Relaxed point defects in ZrPbO4 (P21)

Each is one defect in a periodic cell, named by the atoms that it adds and removes. Nearby atoms may have rearranged, and its site needn't be the most stable one. Unless it was free, the lattice is the bulk crystal's, which may come from another functional.

O in place of one Pb atom (O49Pb11Zr12, charge +3, atomic moments summing to 2.6 μB), loosely relaxed in r2SCAN:
72
Lattice="5.9258 -5.1485 -5.4257 5.9258 5.1485 -5.4257 3.9188 0 11.4182" pbc="T T T"
Pb 10.201 -0.077 -7.832
O 8.622 -1.361 -7.038
O 9.026 1.194 -6.326
O 10.987 -1.007 -5.866
Zr 7.405 0.182 -5.54
Zr 9.665 -2.491 -5.279
Zr 12.588 0.205 -5.307
O 5.932 -3.778 -4.611
O 8.018 -1.485 -4.528
O 6.085 1.387 -4.475
O 8.223 3.745 -4.373
O 11.287 1.532 -4.347
O 8.48 1.368 -3.813
O 5.289 -1.501 -3.582
O 5.527 3.776 -3.532
O 10.092 -1.384 -3.051
Pb 6.957 -2.676 -2.941
Pb 6.953 2.444 -2.614
O 9.281 -0.586 -2.376
Pb 4.222 -0.091 -2.407
O 5.844 -3.936 -1.67
O 8.265 -1.256 -1.696
O 2.656 -1.359 -1.61
O 5.436 1.415 -1.482
O 7.861 3.911 -1.348
O 13.187 -1.284 -1.179
O 2.74 1.212 -0.951
O 11.932 1.28 -1.046
O 8.282 -3.879 -0.708
O 5.234 -1.068 -0.69
O 7.953 1.383 -0.703
O 10.608 -1.468 -0.445
O 13.136 1.163 -0.417
Zr 1.307 0.029 -0.025
Zr 3.863 -2.398 0.194
Zr 6.536 0.316 0.235
Zr 9.008 2.734 0.445
Zr 9.222 -2.524 0.473
Zr 11.669 -0.232 0.614
O 7.606 -1.307 1.024
O 10.483 1.397 1.076
O 5.305 1.709 1.161
O 7.425 3.841 1.338
O 12.872 -1.571 1.535
O 2.582 1.189 1.718
O 4.813 -1.143 1.911
O 7.867 -3.86 1.953
O 7.798 1.249 1.991
O 10.213 -1.237 2.16
O 13.003 1.058 2.165
O 9.977 3.673 2.209
Pb 6.389 -2.384 2.54
Pb 6.289 2.54 2.945
Pb 11.62 2.5 2.897
Pb 11.554 -2.763 3.098
Pb 3.519 -0.04 3.209
Pb 8.817 5.02 3.266
Pb 8.893 0.02 3.353
O 5.178 1.086 3.965
O 7.388 -1.387 4.105
O 10.429 1.259 4.147
O 9.968 -3.759 4.225
O 4.452 -1.177 4.933
O 7.62 1.181 4.961
O 9.705 3.997 5.149
O 9.752 -1.018 5.154
Zr 6 0.089 5.723
Zr 8.569 -2.393 5.967
Zr 8.529 2.632 6.119
O 6.828 -1.528 6.698
O 4.684 1.318 6.753
O 7.137 1.077 7.585

O in place of one Pb atom (O49Pb11Zr12, charge +1, atomic moments summing to 0.9 μB), loosely relaxed in r2SCAN:
72
Lattice="5.9258 -5.1485 -5.4257 5.9258 5.1485 -5.4257 3.9188 0 11.4182" pbc="T T T"
Pb 10.189 -0.087 -7.848
O 8.607 -1.34 -7.024
O 9.026 1.212 -6.357
O 10.975 -1 -5.861
Zr 7.392 0.232 -5.508
Zr 12.599 0.193 -5.327
Zr 9.646 -2.429 -5.225
O 5.925 -3.763 -4.64
O 7.962 -1.485 -4.534
O 5.963 1.354 -4.543
O 11.321 1.521 -4.395
O 8.196 3.821 -4.376
O 8.47 1.299 -3.866
O 5.236 -1.521 -3.531
O 5.443 3.669 -3.479
O 10.096 -1.445 -3.096
Pb 6.931 -2.666 -2.948
Pb 7.058 2.402 -2.76
O 9.3 -0.591 -2.407
Pb 4.226 -0.059 -2.367
Pb 14.709 -0.09 -2.084
O 5.866 -3.989 -1.708
O 8.283 -1.265 -1.71
O 2.617 -1.321 -1.603
O 5.66 1.298 -1.566
O 7.835 3.885 -1.368
O 12.028 1.172 -1.2
O 2.887 1.222 -0.914
O 8.283 -3.863 -0.72
O 5.183 -1.068 -0.619
O 8.078 1.34 -0.632
O 13.32 1.117 -0.508
O 10.599 -1.36 -0.422
Zr 1.35 0.092 -0.069
Zr 6.585 0.321 0.21
Zr 3.813 -2.432 0.258
Zr 9.225 -2.471 0.456
Zr 11.717 -0.082 0.539
Zr 9.019 2.733 0.493
O 7.57 -1.329 1.029
O 5.297 1.68 1.127
O 10.489 1.426 1.179
O 7.389 3.83 1.331
O 12.83 -1.497 1.517
O 2.567 1.216 1.733
O 7.928 -3.854 1.932
O 4.723 -1.296 2.023
O 7.771 1.235 2.02
O 10.151 -1.239 2.185
O 13.033 1.125 2.17
O 9.95 3.72 2.254
Pb 6.383 -2.467 2.583
Pb 11.592 2.518 2.924
Pb 6.251 2.553 2.913
Pb 11.565 -2.697 3.042
Pb 3.487 -0.05 3.221
Pb 8.867 0.011 3.397
O 5.144 1.098 3.944
O 7.347 -1.386 4.124
O 10.164 -3.833 4.179
O 10.414 1.263 4.165
O 7.302 3.76 4.239
O 4.43 -1.16 4.976
O 7.591 1.156 4.979
O 9.713 -1.034 5.196
O 9.696 4.036 5.197
Zr 5.976 0.103 5.725
Zr 8.489 -2.395 5.997
Zr 8.492 2.647 6.115
O 6.792 -1.493 6.734
O 4.703 1.386 6.685
O 7.125 1.109 7.61

O in place of one Pb atom (O49Pb11Zr12, charge -1, atomic moments summing to 0.9 μB), loosely relaxed in r2SCAN:
72
Lattice="5.9258 -5.1485 -5.4257 5.9258 5.1485 -5.4257 3.9188 0 11.4182" pbc="T T T"
Pb 10.136 -0.058 -7.867
O 8.582 -1.337 -7.011
O 9.039 1.215 -6.389
O 10.978 -1.017 -5.871
Zr 7.379 0.231 -5.529
Zr 12.607 0.188 -5.34
Zr 9.667 -2.393 -5.175
O 6.033 -3.708 -4.684
O 5.977 1.421 -4.632
O 7.973 -1.456 -4.508
O 11.346 1.549 -4.529
O 8.163 3.835 -4.36
O 8.484 1.298 -3.917
O 5.24 -1.528 -3.449
O 5.355 3.611 -3.411
Pb 6.947 -2.67 -2.953
O 10.12 -1.464 -3.031
Pb 7.085 2.42 -2.82
O 9.293 -0.627 -2.35
Pb 4.216 -0.03 -2.368
Pb 14.749 0.008 -2.007
O 5.93 -4.091 -1.783
O 5.837 1.15 -1.673
O 2.629 -1.329 -1.587
O 8.319 -1.333 -1.648
O 11.217 1.11 -1.53
O 7.866 3.842 -1.381
O 13.17 -1.293 -1.192
O 3.084 1.196 -0.844
O 8.31 -3.891 -0.71
O 5.144 -1.052 -0.588
O 8.125 1.294 -0.59
O 10.565 -1.285 -0.223
Zr 1.419 0.13 -0.117
Zr 11.84 0.188 0.146
Zr 6.601 0.285 0.202
Zr 3.817 -2.425 0.272
Zr 9.166 -2.425 0.514
Zr 9.048 2.701 0.482
O 7.466 -1.365 1.072
O 5.335 1.672 1.099
O 10.584 1.463 1.17
O 7.362 3.77 1.275
O 12.771 -1.334 1.501
O 2.625 1.247 1.745
O 7.869 -3.911 1.933
O 7.822 1.211 2.026
O 4.663 -1.384 2.079
O 13.144 1.292 2.138
O 9.782 -1.569 2.421
O 9.804 3.627 2.354
Pb 6.268 -2.638 2.746
Pb 11.585 -2.595 2.922
Pb 11.557 2.533 2.929
Pb 6.332 2.554 2.872
Pb 3.509 -0.044 3.237
Pb 8.789 -0.038 3.479
O 5.199 1.103 3.886
O 10.572 -4.09 4.031
O 10.498 1.098 4.065
O 7.186 -1.319 4.202
O 7.758 -3.967 4.944
O 4.411 -1.088 5.046
O 7.609 1.244 4.952
O 9.725 4.031 5.243
O 9.664 -1.055 5.268
Zr 5.989 0.145 5.698
Zr 8.406 -2.424 6.088
Zr 8.441 2.74 6.153
O 4.705 1.391 6.642
O 6.746 -1.384 6.831
O 7.21 1.226 7.587

O in place of one Pb atom (O49Pb11Zr12, charge -3, atomic moments summing to 0.9 μB), loosely relaxed in r2SCAN:
72
Lattice="5.9258 -5.1485 -5.4257 5.9258 5.1485 -5.4257 3.9188 0 11.4182" pbc="T T T"
Pb 10.187 -0.013 -7.876
O 8.605 -1.308 -7.05
O 9.069 1.238 -6.424
O 11.012 -1 -5.885
Zr 7.421 0.235 -5.554
Zr 12.641 0.233 -5.386
Zr 9.745 -2.406 -5.199
O 6.085 -3.613 -4.677
O 6.004 1.459 -4.715
O 11.394 1.619 -4.609
O 8.086 -1.397 -4.472
O 8.093 3.88 -4.37
O 8.48 1.318 -3.96
O 5.265 -1.522 -3.39
O 5.314 3.583 -3.403
O 10.428 -1.511 -3.121
Pb 7.099 -2.492 -2.811
Pb 7.113 2.429 -2.831
Pb 4.167 -0.036 -2.376
O 9.526 -1.989 -2.249
Pb 14.735 0.042 -2.014
O 6.035 -4.118 -1.863
O 5.855 1.106 -1.773
O 2.583 -1.325 -1.586
O 11.309 1.057 -1.603
O 7.882 3.871 -1.407
O 13.159 -1.3 -1.217
O 7.556 -1.441 -1.019
O 3.062 1.252 -0.901
O 8.414 -3.945 -0.705
O 8.159 1.362 -0.681
O 4.948 -0.92 -0.47
O 10.384 -1.027 -0.052
Zr 1.414 0.21 -0.109
Zr 6.702 0.176 0.061
Zr 11.876 0.238 0.144
Zr 3.773 -2.411 0.299
Zr 9.051 2.75 0.439
Zr 9.019 -2.308 0.475
O 5.411 1.597 0.968
O 10.675 1.601 1.094
O 7.391 3.817 1.226
O 12.761 -1.295 1.442
O 7.428 -1.216 1.482
O 2.637 1.273 1.708
O 7.884 -3.88 1.892
O 8 1.3 1.973
O 13.156 1.306 2.115
O 4.503 -1.556 2.19
O 9.804 3.68 2.346
O 9.734 -1.646 2.482
Pb 6.277 -2.606 2.773
Pb 6.434 2.519 2.769
Pb 11.591 -2.561 2.868
Pb 11.546 2.557 2.916
Pb 3.529 -0.004 3.205
Pb 8.757 -0.071 3.468
O 5.359 0.986 3.748
O 10.609 -4.111 3.962
O 10.539 1.039 3.988
O 7.207 -1.326 4.324
O 7.812 -3.93 4.947
O 7.649 1.26 4.922
O 4.44 -1.05 5.05
O 9.699 -1.034 5.307
O 9.703 4.093 5.259
Zr 6.003 0.18 5.681
Zr 8.436 -2.383 6.138
Zr 8.451 2.765 6.128
O 4.741 1.536 6.478
O 6.778 -1.303 6.906
O 7.221 1.269 7.556

O in place of one Pb atom (O49Pb11Zr12, charge -5, atomic moments summing to 0.9 μB), loosely relaxed in r2SCAN:
72
Lattice="5.9258 -5.1485 -5.4257 5.9258 5.1485 -5.4257 3.9188 0 11.4182" pbc="T T T"
Pb 10.163 -0.101 -7.93
O 8.515 -1.219 -7.141
O 9.044 1.27 -6.484
O 11.03 -1.136 -5.93
Zr 7.425 0.24 -5.592
Zr 12.583 0.176 -5.445
Zr 9.753 -2.375 -5.021
O 6.035 -3.659 -4.714
O 6.003 1.389 -4.673
O 8.058 -1.366 -4.62
O 11.365 1.547 -4.599
O 8.073 3.822 -4.413
O 8.516 1.32 -4.001
O 4.979 -1.555 -3.485
O 5.304 3.431 -3.367
O 10.354 -1.683 -3.179
Pb 7.148 2.398 -2.824
Pb 7.005 -2.415 -2.736
Pb 4.195 -0.017 -2.353
Pb 14.745 -0.004 -1.965
O 5.927 -4.265 -1.862
O 8.937 -0.391 -1.866
O 6.02 0.898 -1.834
O 2.585 -1.291 -1.591
O 11.25 1.064 -1.54
O 7.868 3.925 -1.46
O 3.108 1.297 -0.954
O 8.224 -1.059 -0.899
O 8.355 -3.869 -0.667
O 8.063 1.51 -0.618
O 5.113 -1.066 -0.537
O 10.654 -1.38 -0.141
Zr 1.466 0.253 -0.082
Zr 6.691 0.212 0.147
Zr 11.862 0.161 0.157
Zr 3.769 -2.425 0.265
Zr 9.065 2.772 0.511
Zr 9.128 -2.391 0.6
O 5.382 1.429 0.955
O 10.559 1.432 1.144
O 7.402 3.829 1.226
O 7.387 -1.359 1.361
O 12.838 -1.349 1.467
O 2.664 1.175 1.613
O 7.912 -3.893 1.977
O 7.851 1.284 2.024
O 13.089 1.224 2.074
O 4.498 -1.56 2.162
O 9.822 -1.537 2.449
O 9.831 3.648 2.38
Pb 6.243 -2.659 2.758
Pb 6.219 2.628 2.77
Pb 11.629 -2.612 2.9
Pb 11.588 2.518 2.921
Pb 3.51 0.027 3.173
Pb 8.738 -0.027 3.467
O 5.31 0.977 3.801
O 10.567 -4.061 4.023
O 10.432 1.17 4.049
O 7.202 -1.341 4.241
O 7.277 3.802 4.207
O 7.748 -3.983 4.958
O 4.388 -1.066 5.031
O 7.634 1.207 4.973
O 9.67 -1.033 5.249
O 9.722 4.095 5.302
Zr 5.986 0.142 5.672
Zr 8.429 -2.405 6.102
Zr 8.497 2.707 6.121
O 4.709 1.388 6.625
O 6.613 -1.455 6.75
O 7.193 1.188 7.53

Zr in place of one O atom (O47Pb12Zr13, charge +2), loosely relaxed in r2SCAN:
72
Lattice="5.9258 -5.1485 -5.4257 5.9258 5.1485 -5.4257 3.9188 0 11.4182" pbc="T T T"
Pb 10.186 0.012 -7.791
O 8.661 -1.337 -7.001
O 9.048 1.229 -6.372
O 11.05 -1.047 -5.823
Zr 7.352 0.236 -5.565
Zr 12.657 0.24 -5.365
Zr 9.724 -2.489 -5.283
O 6.142 -3.643 -4.678
O 5.99 1.485 -4.678
O 8.151 -1.324 -4.45
O 11.267 1.425 -4.419
O 8.45 1.501 -3.887
O 5.293 3.78 -3.562
O 5.084 -1.552 -3.523
O 8.883 -3.513 -3.403
Pb 6.827 -2.51 -2.982
Pb 6.878 2.56 -2.913
Pb 9.61 0.188 -2.631
Pb 4.195 -0.048 -2.392
O 6.028 -4.072 -1.776
O 5.881 1.089 -1.827
Zr 9.647 -2.528 -1.647
O 2.616 -1.33 -1.579
O 7.83 -1.379 -1.531
O 7.771 3.885 -1.457
O 11.18 1.155 -1.402
O 2.953 1.212 -0.945
O 8.323 1.211 -0.824
O 5.168 -1.122 -0.681
O 8.465 -3.758 -0.528
O 13.625 1.163 -0.445
O 10.32 -1.365 -0.211
Zr 1.299 0.077 -0.211
Zr 6.737 0.138 -0.013
Zr 3.849 -2.365 0.215
Zr 11.991 0.127 0.316
Zr 9.165 2.595 0.439
O 5.365 1.431 0.73
O 2.343 -1.077 1.126
O 7.637 3.878 1.116
Zr 9.059 -2.509 1.178
O 10.634 1.359 1.219
O 7.396 -1.352 1.32
O 12.652 -1.442 1.481
O 7.902 1.254 1.895
O 4.698 -1.524 2.004
O 7.802 -3.946 2.07
O 13.148 1.208 2.111
O 9.941 3.671 2.256
Pb 6.366 2.676 2.527
O 9.965 -1.424 2.575
Pb 6.256 -2.597 2.881
Pb 11.602 2.512 2.919
Pb 11.682 -2.687 3.055
Pb 3.467 -0.312 3.072
Pb 8.793 4.982 3.437
Pb 8.761 0.085 3.492
O 5.008 0.979 3.857
O 10.377 -4.023 4.052
O 10.479 1.166 4.083
O 7.277 -1.337 4.23
O 7.294 3.826 4.377
O 4.467 -1.279 4.895
O 7.507 1.182 4.936
O 9.769 3.915 5.186
O 9.702 -1.01 5.278
Zr 5.894 0.071 5.668
Zr 8.408 -2.397 6.019
Zr 8.332 2.701 6.075
O 4.729 1.335 6.74
O 6.713 -1.428 6.772
O 7.26 1.224 7.577

Zr in place of one O atom (O47Pb12Zr13, charge +4), loosely relaxed in r2SCAN:
72
Lattice="5.9258 -5.1485 -5.4257 5.9258 5.1485 -5.4257 3.9188 0 11.4182" pbc="T T T"
Pb 10.149 -0.081 -7.874
O 8.672 -1.669 -7.162
O 11.129 -1.058 -6.158
O 8.964 1.037 -6.199
Zr 7.249 -2.69 -6.047
Zr 12.646 0.144 -5.319
Zr 7.335 0.291 -5.312
O 6.186 -3.719 -4.628
O 8.171 -1.585 -4.526
O 6.019 1.502 -4.425
O 11.281 1.276 -4.327
O 8.257 3.498 -4.31
O 5.655 3.983 -3.7
O 8.425 1.063 -3.556
O 5.33 -1.405 -3.502
O 10.555 -1.589 -3.344
Pb 6.91 -2.589 -2.616
Pb 6.982 2.493 -2.619
Pb 4.154 -0.09 -2.31
Pb 9.592 -0.061 -2.214
Pb 14.653 -0.058 -2.049
O 5.579 -3.798 -1.556
O 2.605 -1.383 -1.512
O 11.221 1.07 -1.492
O 5.457 1.424 -1.476
O 7.922 -1.21 -1.372
O 7.869 3.866 -1.312
O 13.15 -1.334 -1.149
O 8.125 -3.773 -0.684
O 8.198 1.274 -0.733
O 5.203 -1.109 -0.639
O 10.409 -1.119 -0.404
O 13.667 1.122 -0.356
O 2.833 1.065 -0.225
Zr 1.228 -0.42 0.085
Zr 6.712 0.135 0.137
Zr 4.046 -2.572 0.246
Zr 4.232 2.641 0.211
Zr 11.92 0.169 0.31
Zr 9.08 2.766 0.444
Zr 9.026 -2.373 0.452
O 5.442 1.354 1.117
O 10.63 1.49 1.184
O 7.482 -1.313 1.318
O 7.446 3.796 1.312
O 12.872 -1.341 1.439
O 7.908 -3.823 2
O 4.707 -1.563 2.032
O 7.96 1.283 1.99
O 13.083 1.277 2.222
O 9.917 3.806 2.216
O 9.936 -1.418 2.284
Pb 11.581 -2.678 2.509
Pb 6.307 -2.6 2.816
Pb 3.5 0.074 2.92
Pb 6.365 2.507 2.862
Pb 11.409 2.524 3.022
Pb 8.786 -0.058 3.423
O 5.338 0.988 3.818
O 10.53 -4.062 4.008
O 10.444 1.055 4.233
O 7.315 -1.419 4.34
O 4.451 -1.191 4.885
O 7.666 1.109 4.978
O 9.733 3.762 5
O 9.78 -1.215 5.34
Zr 5.892 0.019 5.576
Zr 8.444 2.603 6.068
Zr 8.205 -2.414 6.243
O 4.647 1.43 6.417
O 6.677 -1.38 6.945
O 7.273 1.194 7.592

Zr in place of one O atom (O47Pb12Zr13, charge +6), loosely relaxed in r2SCAN:
72
Lattice="5.9258 -5.1485 -5.4257 5.9258 5.1485 -5.4257 3.9188 0 11.4182" pbc="T T T"
Pb 10.166 -0.061 -7.883
O 8.636 -1.581 -7.136
O 9.029 1.119 -6.206
Zr 7.227 -2.66 -6.071
O 11.133 -1.033 -6.15
Zr 12.685 0.146 -5.368
Zr 7.387 0.318 -5.354
O 6.142 -3.661 -4.637
O 8.096 -1.556 -4.468
O 6.069 1.531 -4.473
O 11.354 1.415 -4.424
O 8.367 3.794 -4.074
O 5.647 3.954 -3.695
O 8.486 1.188 -3.597
O 5.182 -1.324 -3.521
O 10.546 -1.528 -3.345
Pb 6.748 -2.403 -2.655
Pb 6.919 2.455 -2.617
Pb 4.041 -0.044 -2.241
Pb 9.551 -0.043 -2.205
Pb 14.701 -0.057 -2.042
O 5.853 -3.989 -1.729
O 11.156 1.152 -1.509
O 5.411 1.424 -1.451
O 2.552 -1.373 -1.407
O 7.935 -1.27 -1.391
O 7.917 3.796 -1.321
O 13.13 -1.317 -1.195
O 8.336 -3.947 -0.889
O 5.209 -1.188 -0.704
O 8.144 1.201 -0.722
O 10.417 -1.115 -0.41
O 13.647 1.163 -0.435
O 2.809 1.114 -0.184
Zr 1.189 -0.357 0.176
Zr 6.661 0.079 0.196
Zr 4.217 2.675 0.247
Zr 3.974 -2.488 0.331
Zr 11.926 0.178 0.259
Zr 9.079 -2.445 0.36
Zr 9.062 2.639 0.514
O 5.391 1.353 1.138
O 7.511 -1.437 1.223
O 10.613 1.393 1.24
O 7.391 3.702 1.211
O 12.884 -1.306 1.421
O 7.936 -3.942 1.883
O 4.896 -1.388 2.017
O 7.881 1.189 1.978
O 13.115 1.304 2.215
O 9.845 -1.535 2.295
O 9.804 3.634 2.302
Pb 11.594 -2.625 2.494
Pb 6.418 -2.67 2.776
Pb 6.339 2.51 2.839
Pb 11.437 2.511 3.04
Pb 3.635 -0.262 3.263
Pb 8.82 -0.064 3.413
O 5.211 1.024 3.841
O 10.565 -4.068 4.006
O 10.455 1.057 4.239
O 7.294 -1.388 4.312
O 7.631 1.155 4.921
O 4.485 -1.25 5.008
O 9.717 3.824 5.051
O 9.755 -1.189 5.342
Zr 5.97 0.049 5.614
Zr 8.451 2.62 6.05
Zr 8.175 -2.394 6.215
O 4.679 1.4 6.436
O 6.618 -1.382 6.952
O 7.268 1.207 7.577

Zr in place of one O atom (O47Pb12Zr13, charge -2), loosely relaxed in r2SCAN:
72
Lattice="5.9258 -5.1485 -5.4257 5.9258 5.1485 -5.4257 3.9188 0 11.4182" pbc="T T T"
Pb 9.663 -0.347 -7.523
O 11.879 0.698 -7.453
O 8.098 -1.72 -6.562
O 8.896 1.139 -6.036
O 10.865 -1.25 -5.797
Zr 12.589 0.088 -5.484
Zr 7.284 0.091 -5.389
Zr 9.556 -2.51 -5
O 11.339 1.348 -4.579
O 6.043 1.489 -4.632
O 8.169 3.685 -4.501
O 7.605 -4.067 -4.442
O 5.543 -2.585 -4.301
O 8.141 -1.225 -4.102
Zr 5.679 -4.56 -4.029
O 8.583 1.288 -3.557
O 5.366 3.618 -3.41
O 10.353 -1.654 -3.1
Pb 7.112 2.612 -2.79
Pb 4.548 -0.013 -2.738
Pb 6.799 -2.242 -2.229
Pb 14.725 0.03 -2.167
Pb 9.491 0.027 -2.133
O 2.866 -1.625 -1.695
O 11.356 0.894 -1.729
O 6.198 1.106 -1.67
O 7.839 3.848 -1.231
O 3.409 1.105 -1.043
O 8.135 -1.025 -0.92
O 8.117 -3.688 -0.645
Zr 1.889 -0.139 -0.646
O 8.514 1.378 -0.589
O 5.315 -1.159 -0.418
O 10.548 -1.098 -0.239
Zr 12.049 0.178 0.168
Zr 6.742 0.314 0.164
Zr 3.935 -2.484 0.351
Zr 9.054 -2.295 0.55
Zr 9.123 2.899 0.513
O 10.747 1.582 1.003
O 5.272 1.428 1.089
O 12.705 -1.306 1.44
O 7.451 -1.229 1.433
O 7.439 3.918 1.37
O 13.269 1.271 1.696
O 7.892 -3.82 1.881
O 7.871 1.376 1.952
O 4.507 -1.749 2.276
O 9.755 -1.545 2.498
O 9.828 3.507 2.545
Pb 6.326 -2.595 2.71
Pb 11.683 2.41 2.798
Pb 6.304 2.659 2.804
Pb 11.536 -2.598 2.92
Pb 3.521 0.164 3.048
Pb 8.776 0.096 3.402
O 10.71 0.927 3.924
O 5.295 1.313 3.989
O 7.05 -1.123 4.175
O 7.394 3.878 4.292
O 7.729 -3.793 4.637
O 7.754 1.324 4.912
O 4.397 -0.886 5.152
O 9.461 -0.818 5.283
Zr 5.967 0.373 5.661
O 9.641 4.486 5.656
Zr 8.061 -2.187 5.802
Zr 8.423 2.775 6.172
O 4.605 1.507 6.642
O 6.653 -1.217 6.869
O 7.16 1.431 7.404
O 4.699 0.916 9.352

Zr in place of one O atom (O47Pb12Zr13, charge +3, atomic moments summing to 0.9 μB), loosely relaxed in r2SCAN:
72
Lattice="5.9258 -5.1485 -5.4257 5.9258 5.1485 -5.4257 3.9188 0 11.4182" pbc="T T T"
Pb 10.177 -0.043 -7.841
O 8.714 -1.708 -7.268
O 11.155 -1.085 -6.165
O 8.91 1.093 -6.232
Zr 7.24 -2.66 -6.054
Zr 12.625 0.17 -5.295
Zr 7.32 0.322 -5.322
O 6.054 -3.765 -4.858
O 8.262 -1.463 -4.729
O 5.986 1.518 -4.414
O 11.281 1.275 -4.255
O 8.262 3.47 -4.326
O 5.685 4.026 -3.692
O 5.356 -1.484 -3.514
O 8.361 1.017 -3.515
O 10.499 -1.603 -3.319
Pb 7.082 -2.764 -2.627
Pb 6.963 2.501 -2.629
Pb 4.222 -0.135 -2.398
Pb 9.517 -0.1 -2.153
Pb 14.694 -0.022 -2.036
O 2.612 -1.335 -1.544
O 11.129 1.081 -1.459
O 5.444 1.412 -1.492
O 5.513 -3.759 -1.416
O 7.872 3.88 -1.327
O 13.161 -1.314 -1.194
O 7.931 -1.227 -1.183
O 8.163 1.313 -0.72
O 8.228 -3.879 -0.579
O 5.171 -1.065 -0.599
O 10.448 -1.157 -0.389
O 13.596 1.153 -0.418
O 2.791 1.097 -0.134
Zr 1.264 -0.405 0.069
Zr 4.091 -2.588 0.218
Zr 6.71 0.124 0.156
Zr 4.223 2.643 0.198
Zr 11.907 0.165 0.304
Zr 8.997 -2.351 0.489
Zr 9.072 2.763 0.465
O 5.434 1.365 1.129
O 10.618 1.485 1.203
O 7.415 3.784 1.285
O 7.454 -1.295 1.412
O 12.894 -1.349 1.374
O 7.901 -3.81 2.027
O 4.696 -1.596 2.049
O 7.959 1.306 1.988
O 13.075 1.254 2.214
O 9.907 3.811 2.215
O 9.947 -1.404 2.283
Pb 11.619 -2.67 2.473
Pb 6.344 2.527 2.849
Pb 6.294 -2.626 2.88
Pb 3.562 -0.019 3.037
Pb 11.416 2.53 3.027
Pb 8.769 -0.059 3.4
O 5.377 0.948 3.804
O 10.6 -4.03 3.922
O 10.381 1.113 4.238
O 7.313 -1.404 4.361
O 4.471 -1.194 4.914
O 7.648 1.132 4.944
O 9.744 3.797 4.983
O 9.771 -1.184 5.324
Zr 5.929 0.029 5.619
Zr 8.458 2.61 6.029
Zr 8.222 -2.434 6.241
O 4.666 1.45 6.391
O 6.671 -1.402 6.954
O 7.28 1.155 7.519

Zr in place of one O atom (O47Pb12Zr13, charge +5, atomic moments summing to 0.8 μB), loosely relaxed in r2SCAN:
72
Lattice="5.9258 -5.1485 -5.4257 5.9258 5.1485 -5.4257 3.9188 0 11.4182" pbc="T T T"
Pb 10.158 -0.077 -7.885
O 8.652 -1.625 -7.18
O 11.139 -1.073 -6.152
O 9.007 1.112 -6.216
Zr 7.226 -2.67 -6.064
Zr 12.653 0.153 -5.35
Zr 7.379 0.312 -5.352
O 6.11 -3.71 -4.71
O 8.162 -1.529 -4.559
O 6.051 1.514 -4.468
O 11.324 1.385 -4.382
O 8.329 3.709 -4.131
O 5.645 3.951 -3.708
O 8.47 1.156 -3.587
O 5.249 -1.401 -3.498
O 10.536 -1.547 -3.333
Pb 6.875 -2.516 -2.638
Pb 6.928 2.462 -2.615
Pb 4.098 -0.087 -2.295
Pb 9.549 -0.049 -2.194
Pb 14.702 -0.044 -2.044
O 5.758 -3.977 -1.66
O 11.14 1.15 -1.49
O 5.41 1.409 -1.465
O 2.574 -1.378 -1.436
O 7.943 -1.223 -1.326
O 7.902 3.833 -1.33
O 13.138 -1.302 -1.192
O 8.281 -3.898 -0.79
O 5.21 -1.176 -0.67
O 8.13 1.254 -0.728
O 10.433 -1.116 -0.387
O 13.641 1.174 -0.44
O 2.798 1.101 -0.161
Zr 1.202 -0.379 0.138
Zr 6.67 0.089 0.185
Zr 4.212 2.658 0.242
Zr 3.982 -2.5 0.315
Zr 11.93 0.184 0.271
Zr 9.064 -2.41 0.406
Zr 9.067 2.684 0.49
O 5.399 1.349 1.144
O 10.61 1.423 1.22
O 7.399 3.726 1.23
O 7.506 -1.389 1.283
O 12.887 -1.311 1.416
O 7.916 -3.908 1.92
O 4.853 -1.418 2.028
O 7.906 1.224 1.978
O 13.097 1.287 2.201
O 9.865 -1.521 2.315
O 9.832 3.681 2.275
Pb 11.605 -2.643 2.492
Pb 6.383 -2.651 2.802
Pb 6.349 2.522 2.841
Pb 11.429 2.513 3.034
Pb 3.601 -0.162 3.208
Pb 8.805 -0.063 3.408
O 5.233 1.058 3.859
O 10.591 -4.077 3.979
O 10.46 1.04 4.219
O 7.292 -1.38 4.331
O 7.638 1.158 4.913
O 4.472 -1.207 4.974
O 9.728 3.794 5.021
O 9.759 -1.194 5.346
Zr 5.964 0.052 5.615
Zr 8.452 2.617 6.051
Zr 8.19 -2.403 6.234
O 4.666 1.404 6.441
O 6.636 -1.379 6.96
O 7.273 1.189 7.538
